Relaxed surfaces of URh6Sn (P4/mmm)

Miller indices refer to the conventional cell with roughly a = 4.0 Å, c = 7.9 Å. A slab's termination, or an adsorbate's site, needn't be the most stable one. Unless it was free, the lattice is the bulk crystal's, which may come from another functional.

A (001) slab (6 Rh, 1 Sn and 1 U atoms), relaxed in RPBE with the first 4 atoms held:
8
Lattice="4.0289 0 0 0 4.0289 0 0 0 21.3621" pbc="T T F"
Sn 0 0 6.448
Rh 2.014 2.014 6.537
Rh 2.014 0 8.49
Rh 0 2.014 8.49
Rh 2.014 2.014 10.381
U 0 0 10.516
Rh 2.014 0 12.303
Rh 0 2.014 12.303

A (001) slab (6 Rh, 1 Sn and 1 U atoms), relaxed in RPBE with the first 4 atoms held:
8
Lattice="4.0289 0 0 0 4.0289 0 0 0 21.3621" pbc="T T F"
Rh 2.014 0 6.565
Rh 0 2.014 6.565
U 0 0 8.416
Rh 2.014 2.014 8.416
Rh 2.014 0 10.374
Rh 0 2.014 10.374
Rh 2.014 2.014 12.326
Sn 0 0 12.415

A (001) slab with CO added as an adsorbate (1 C, 1 O, 12 Rh, 2 Sn and 2 U atoms), relaxed in RPBE with the first 8 atoms held:
18
Lattice="4.0289 4.0289 0 -4.0289 4.0289 0 0 0 21.3621" pbc="T T F"
Sn 0 0 6.448
Sn 0 4.029 6.448
Rh -2.014 2.014 6.537
Rh 2.014 2.014 6.537
Rh 0 2.014 8.49
Rh -2.014 4.029 8.49
Rh 2.014 4.029 8.49
Rh 0 6.043 8.49
Rh 2.014 2.014 10.36
Rh 2.014 6.043 10.402
U -0.001 4.029 10.488
U 4.028 4.029 10.488
Rh 0.031 2.014 12.345
Rh 2.011 3.995 12.344
Rh -2.018 4.063 12.344
Rh -0.036 6.043 12.343
C 2.005 2.014 13.403
O 2.009 2.014 14.611

A (001) slab with CO added as an adsorbate (1 C, 1 O, 12 Rh, 2 Sn and 2 U atoms), relaxed in RPBE with the first 8 atoms held:
18
Lattice="4.0289 4.0289 0 -4.0289 4.0289 0 0 0 21.3621" pbc="T T F"
Rh 0 2.014 6.565
Rh -2.014 4.029 6.565
Rh 2.014 4.029 6.565
Rh 0 6.043 6.565
U 0 0 8.416
Rh -2.014 2.014 8.416
Rh 2.014 2.014 8.416
U 0 4.029 8.416
Rh 0.025 2.014 10.363
Rh 2.014 4.004 10.363
Rh -2.015 4.053 10.363
Rh -0.025 6.043 10.362
Rh -2.014 2.014 12.25
Sn -0.001 4.029 12.389
Sn -0.001 8.056 12.389
Rh 2.012 2.014 12.607
C -2.016 6.041 14.484
O -2.014 6.039 15.646

A (001) slab (12 Rh, 2 Sn and 2 U atoms), relaxed in r2SCAN with the first 8 atoms held:
16
Lattice="3.9754 0 0 0 3.9754 0 0 0 29.1323" pbc="T T F"
U 0 0 11.636
Rh 1.988 1.988 11.636
Rh 1.988 0 13.571
Rh 0 1.988 13.571
Sn 0 0 15.562
Rh 1.988 1.988 15.562
Rh 1.988 0 17.553
Rh 0 1.988 17.553
Sn 0 0 7.703
Rh 1.988 1.988 7.776
Rh 1.988 0 9.71
Rh 0 1.988 9.71
Rh 1.988 1.988 19.429
U 0 0 19.562
Rh 1.988 0 21.327
Rh 0 1.988 21.327

A (112) slab (30 Rh, 5 Sn and 5 U atoms), relaxed in r2SCAN:
40
Lattice="5.6221 0 0 0 9.657 0 0 0 24.5952" pbc="T T F"
U 2.811 8.107 7.619
Sn 0 3.197 7.733
Rh 1.454 0.636 7.839
Rh 4.168 0.636 7.839
Rh 2.811 3.138 7.848
Rh 1.461 5.708 7.786
Rh 4.161 5.708 7.786
Rh 0 7.987 7.817
U 0 6.359 9.944
Rh 0 1.536 10.031
Rh 1.423 3.967 10.048
Rh 4.199 3.967 10.048
Rh 2.811 6.375 10.046
Sn 2.811 1.529 10.054
Rh 1.412 8.751 10.057
Rh 4.21 8.751 10.057
Rh 1.395 2.377 12.319
Rh 4.227 2.377 12.319
Rh 0 4.748 12.298
U 2.811 4.748 12.298
Rh 1.395 7.118 12.276
Rh 4.227 7.118 12.276
Sn 0 9.576 12.298
Rh 2.811 9.576 12.298
Rh 1.412 0.744 14.538
Rh 4.21 0.744 14.538
Rh 2.811 3.12 14.549
Rh 1.423 5.528 14.547
Rh 4.199 5.528 14.547
Sn 2.811 7.966 14.541
Rh 0 7.959 14.564
U 0 3.136 14.651
Rh 2.811 6.357 16.747
Rh 0 1.508 16.778
Rh 1.461 3.787 16.809
Rh 4.161 3.787 16.809
Rh 1.454 8.859 16.756
Rh 4.168 8.859 16.756
Sn 0 6.298 16.862
U 2.811 1.388 16.976

A (113) slab (72 Rh, 12 Sn and 12 U atoms), relaxed in r2SCAN:
96
Lattice="5.6221 0 0 0 23.045 0 0 0 26.9132" pbc="T T F"
Sn 2.811 0.777 7.844
Rh 0 0.77 7.934
Rh 1.341 3.179 8.309
Rh 4.281 3.179 8.309
Rh 1.456 14.796 8.261
Rh 4.166 14.796 8.261
U 0 5.514 8.628
U 2.811 16.981 8.558
Rh 2.811 5.362 8.825
Rh 0 16.961 8.762
Rh 1.473 19.15 9.225
Rh 4.149 19.15 9.225
Rh 1.357 7.608 9.294
Rh 4.265 7.608 9.294
Sn 0 21.543 9.441
Rh 2.811 21.617 9.525
Sn 2.811 10.073 9.655
Rh 0 10.029 9.805
Rh 1.391 12.46 10.085
Rh 4.231 12.46 10.085
Rh 1.381 0.957 10.208
Rh 4.241 0.957 10.208
U 0 14.818 10.498
U 2.811 3.3 10.562
Rh 2.811 14.781 10.589
Rh 0 3.306 10.677
Rh 1.4 5.619 11.144
Rh 4.222 5.619 11.144
Rh 1.419 17.144 11.073
Rh 4.203 17.144 11.073
Rh 0 19.543 11.514
Sn 2.811 19.577 11.546
Sn 0 7.981 11.639
Rh 2.811 8.004 11.624
Rh 1.4 21.944 11.967
Rh 4.222 21.944 11.967
Rh 1.389 10.374 12.101
Rh 4.233 10.374 12.101
U 2.811 12.711 12.375
Rh 2.811 1.26 12.543
Rh 0 12.719 12.494
U 0 1.255 12.57
Rh 1.397 15.076 12.907
Rh 4.225 15.076 12.907
Rh 1.416 3.577 13.005
Rh 4.206 3.577 13.005
Sn 0 17.493 13.412
Rh 2.811 17.487 13.401
Rh 0 5.972 13.512
Sn 2.811 5.966 13.502
Rh 1.395 19.883 13.908
Rh 4.227 19.883 13.908
Rh 1.414 8.383 14.007
Rh 4.208 8.383 14.007
U 2.811 22.204 14.343
Rh 2.811 10.74 14.42
Rh 0 22.199 14.37
U 0 10.749 14.538
Rh 1.422 13.085 14.812
Rh 4.2 13.085 14.812
Rh 1.411 1.515 14.946
Rh 4.211 1.515 14.946
Rh 0 15.456 15.289
Sn 2.811 15.478 15.274
Sn 0 3.882 15.367
Rh 2.811 3.916 15.4
Rh 1.392 6.316 15.84
Rh 4.23 6.316 15.84
Rh 1.411 17.84 15.769
Rh 4.211 17.84 15.769
Rh 2.811 20.153 16.236
Rh 0 8.678 16.324
U 2.811 8.641 16.415
U 0 20.159 16.351
Rh 1.43 22.502 16.705
Rh 4.192 22.502 16.705
Rh 1.42 10.999 16.828
Rh 4.202 10.999 16.828
Rh 2.811 13.431 17.108
Sn 0 13.386 17.258
Rh 0 1.842 17.388
Sn 2.811 1.916 17.472
Rh 1.454 15.851 17.619
Rh 4.168 15.851 17.619
Rh 1.338 4.31 17.688
Rh 4.284 4.31 17.688
Rh 0 18.097 18.088
Rh 2.811 6.498 18.151
U 2.811 17.945 18.285
U 0 6.479 18.356
Rh 1.47 20.28 18.604
Rh 4.152 20.28 18.604
Rh 1.355 8.663 18.652
Rh 4.267 8.663 18.652
Rh 2.811 22.689 18.979
Sn 0 22.683 19.07

A (110) slab (24 Rh, 4 Sn and 4 U atoms), relaxed in r2SCAN:
32
Lattice="5.6221 0 0 0 7.8518 0 0 0 26.6641" pbc="T T F"
Rh 1.432 6.04 8.007
Rh 4.19 6.04 8.007
U 2.811 7.805 8.988
Sn 2.811 3.883 9.077
Rh 0 0.075 9.261
Rh 0 3.938 9.273
Rh 1.45 1.931 10.457
Rh 4.172 1.931 10.457
Rh 1.395 5.886 10.636
Rh 4.227 5.886 10.636
U 0 0.022 11.898
Rh 2.811 0 11.921
Rh 2.811 3.924 11.899
Sn 0 3.871 11.98
Rh 1.423 1.931 13.312
Rh 4.199 1.931 13.312
Rh 1.388 5.921 13.352
Rh 4.234 5.921 13.352
Rh 0 0 14.744
Sn 2.811 3.98 14.684
Rh 0 3.928 14.765
U 2.811 7.83 14.766
Rh 1.416 1.966 16.028
Rh 4.206 1.966 16.028
Rh 1.361 5.921 16.207
Rh 4.261 5.921 16.207
Rh 2.811 3.914 17.391
Rh 2.811 7.777 17.403
Sn 0 3.969 17.587
U 0 0.047 17.676
Rh 1.379 1.811 18.657
Rh 4.243 1.811 18.657

A (111) slab (48 Rh, 8 Sn and 8 U atoms), relaxed in r2SCAN:
64
Lattice="5.6221 0 0 0 16.6797 0 0 0 26.0061" pbc="T T F"
Sn 2.811 2.611 7.818
Rh 0 2.601 7.94
Rh 1.432 8.492 8.549
Rh 4.19 8.492 8.549
Rh 1.344 0.289 8.579
Rh 4.278 0.289 8.579
U 2.811 6.494 8.907
U 0 14.812 8.92
Rh 0 6.303 9.14
Rh 2.811 14.792 9.154
Rh 1.444 4.147 9.651
Rh 4.178 4.147 9.651
Rh 1.341 12.606 9.713
Rh 4.281 12.606 9.713
Sn 2.811 10.238 10.225
Rh 2.811 1.77 10.441
Rh 0 10.142 10.36
Sn 0 1.811 10.465
Rh 1.405 7.77 11.081
Rh 4.217 7.77 11.081
Rh 1.385 16.143 11.129
Rh 4.237 16.143 11.129
U 0 5.485 11.647
U 2.811 13.825 11.629
Rh 2.811 5.473 11.668
Rh 0 13.843 11.756
Rh 1.392 11.55 12.322
Rh 4.23 11.55 12.322
Rh 1.413 3.21 12.359
Rh 4.209 3.21 12.359
Rh 2.811 9.211 12.907
Sn 0 9.212 12.952
Rh 0 0.836 13.099
Sn 2.811 0.835 13.055
Rh 1.398 6.838 13.647
Rh 4.224 6.838 13.647
Rh 1.419 15.177 13.685
Rh 4.203 15.177 13.685
Rh 0 4.574 14.338
Rh 2.811 12.884 14.251
U 2.811 4.562 14.359
U 0 12.902 14.377
Rh 1.406 2.278 14.925
Rh 4.216 2.278 14.925
Rh 1.426 10.584 14.877
Rh 4.196 10.584 14.877
Sn 2.811 8.236 15.541
Rh 0 8.277 15.565
Rh 2.811 16.585 15.646
Sn 0 16.489 15.781
Rh 1.47 14.121 16.293
Rh 4.152 14.121 16.293
Rh 1.367 5.9 16.356
Rh 4.255 5.9 16.356
Rh 2.811 3.744 16.866
Rh 0 11.934 16.852
U 0 3.553 17.1
U 2.811 11.915 17.086
Rh 1.467 9.759 17.427
Rh 4.155 9.759 17.427
Rh 1.379 1.555 17.458
Rh 4.243 1.555 17.458
Rh 2.811 7.447 18.066
Sn 0 7.436 18.188
